Relaxed crystal structures

Gd3NCl6 (P-1), relaxed in r2SCAN+rVV10:
{"group": "P-1", "cell": {"a": 7.087, "b": 8.122, "c": 9.689, "alpha": 75.23, "beta": 70.88, "gamma": 65.21}, "sites": [["Gd", "2i", 0.258, 0.0842, 0.1255], ["Gd", "2i", 0.2828, 0.068, 0.7213], ["Gd", "2i", 0.4131, 0.4146, 0.811], ["N", "2i", 0.4088, 0.1323, 0.8772], ["Cl", "1a", 0, 0, 0], ["Cl", "1c", 0, 0.5, 0], ["Cl", "2i", 0.1621, 0.76, 0.2921], ["Cl", "2i", 0.1758, 0.7802, 0.7001], ["Cl", "2i", 0.2911, 0.3955, 0.584], ["Cl", "2i", 0.2978, 0.0835, 0.4108], ["Cl", "2i", 0.473, 0.3199, 0.1044]]}

GdOCl (P4/nmm), relaxed in r2SCAN+rVV10:
{"group": "P4/nmm", "origin": 2, "cell": {"a": 3.922, "c": 6.692}, "sites": [["Gd", "2c", 0.25, 0.25, 0.172], ["O", "2a", 0.75, 0.25, 0], ["Cl", "2c", 0.25, 0.25, 0.6293]]}

Gd2SCl4 (C2/c), relaxed in r2SCAN+rVV10:
{"group": "C2/c", "cell": {"a": 15.099, "b": 6.327, "c": 6.929, "beta": 97.97}, "sites": [["Gd", "8f", 0.1076, 0.2061, 0.0781], ["S", "4e", 0, 0.9328, 0.25], ["Cl", "8f", 0.0896, 0.3954, 0.4247], ["Cl", "8f", 0.22, 0.0821, 0.8176]]}
